Relaxed structures from a DFT study of these cases:
- the reaction OH* + BuPO3H2 → O2P(OH)Bu* + H2O (BuPO3H2 = butylphosphonic acid) on amorphous SiO2 with 4.1 OH per nm²
- the reaction BuPO3H2 → O2P(OH)Bu* + H* (by O-H scission, opening one of the surface's Si-O bonds; BuPO3H2 = butylphosphonic acid) on amorphous SiO2 with 4.1 OH per nm²
- butylphosphonic acid adsorbed on amorphous SiO2 with 4.1 OH per nm²

They can include metastable forms and reference structures, such as a clean host or a free molecule. Learned potentials proposed many of the starting structures, and made any amorphous part.

A slab (C4H21O62PSi29), relaxed in r2SCAN+rVV10 with the first 34 atoms held:
117
Lattice="12.0481 0 0 -0.1842 12.0409 0 0 0 32.5" pbc="T T F"
H 6.495 8.504 6
H 1.397 2.37 6.221
H 5.891 4.253 6.189
H 11.44 11.547 6.236
O 0.269 11.591 6.618
O 0.771 2.226 6.933
O 8.161 3.645 7.092
H 10.633 4.226 7.212
Si 6.606 3.958 7.436
Si 6.571 8.685 7.449
Si 0.771 0.764 7.654
O 7.192 10.182 7.744
H 2.94 4.14 7.884
Si 9.444 3.98 8.027
O 5.941 2.668 8.148
O 7.549 7.546 8.092
O 5.076 8.57 8.086
O 2.237 0.405 8.21
O 6.488 5.182 8.481
O 9.145 0.083 8.704
O 11.695 0.874 8.784
O 9.067 5.368 8.81
O 3.884 10.753 8.875
O 9.703 2.679 8.951
Si 7.654 6.183 8.968
Si 7.948 10.878 9.001
Si 3.326 0.06 9.347
Si 10.2 1.178 9.301
Si 4.285 9.267 9.312
O 8.806 9.659 9.647
O 2.968 8.441 9.835
O 6.863 11.426 10.101
O 5.329 9.28 10.562
O 2.308 11.819 10.685
Si 3.022 4.3 9.326
O 3.014 5.895 9.456
O 4.469 1.166 9.66
Si 5.366 2.515 9.669
O 4.388 3.75 9.988
O 1.812 3.593 10.146
O 7.323 6.414 10.536
Si 2.852 7.019 10.575
O 6.529 2.618 10.808
O 10.356 1.101 10.902
Si 9.193 9.473 11.218
O 1.413 6.766 11.287
O 11.738 3.281 11.543
O 10.672 10.006 11.52
O 4.139 7.026 11.573
Si 1.307 3.313 11.658
O 9.005 7.957 11.706
Si 7.106 11.495 11.706
O 9.041 3.189 11.764
Si 10.452 2.379 11.901
Si 4.97 8.396 11.911
O 7.975 0.864 12.035
Si 7.612 2.437 12.006
Si 7.663 7.075 11.966
Si 2.012 0.273 12.142
O 8.173 10.361 12.107
O 1.962 1.917 12.217
O 0.334 11.783 12.365
O 6.417 7.995 12.485
O 1.71 4.556 12.653
O 5.863 11.341 12.729
Si 1.187 6.11 12.763
Si 11.431 10.578 12.825
O 3.988 9.243 12.867
O 7.948 6.044 13.167
O 2.785 11.602 13.239
O 10.72 1.851 13.399
O 11.734 6.107 13.379
O 0.224 9.321 13.385
O 7.134 2.765 13.515
O 1.973 7.179 13.714
O 10.388 11.25 13.907
Si 3.374 10.268 13.959
Si 1.169 8.445 14.382
Si 5.948 11.295 14.382
Si 10.285 0.722 14.458
H 1.847 2.106 14.549
H 8.011 10.424 14.512
Si 8.26 6.463 14.726
O 9.721 7.197 14.728
O 8.748 0.965 14.83
Si 7.377 1.879 14.881
Si 11.199 6.571 14.873
O 2.282 9.5 14.888
O 7.126 10.28 14.866
O 4.567 10.698 14.944
O 6.226 0.747 14.956
O 1.434 1.331 14.952
H 7.042 8.338 15.128
O 7.125 7.401 15.357
O 0.159 7.74 15.435
O 8.381 5.115 15.628
O 11.184 0.936 15.812
H 9.304 4.98 15.93
O 11.056 5.326 15.88
H 11.652 4.544 16.012
H 7.574 3.728 16.069
P 0.473 1.699 16.168
O 7.291 2.795 16.178
O 0.341 3.156 16.351
H 3.18 1.251 17.056
H 0.952 11.778 17.243
C 1.13 0.788 17.547
H 3.862 10.996 17.654
C 2.533 1.263 17.94
H 2.476 2.3 18.278
H 0.428 0.882 18.381
H 2.343 10.451 18.362
C 3.261 11.005 18.567
C 3.169 0.392 19.022
H 4.109 0.862 19.323
H 3.806 10.449 19.331
H 2.528 0.388 19.91
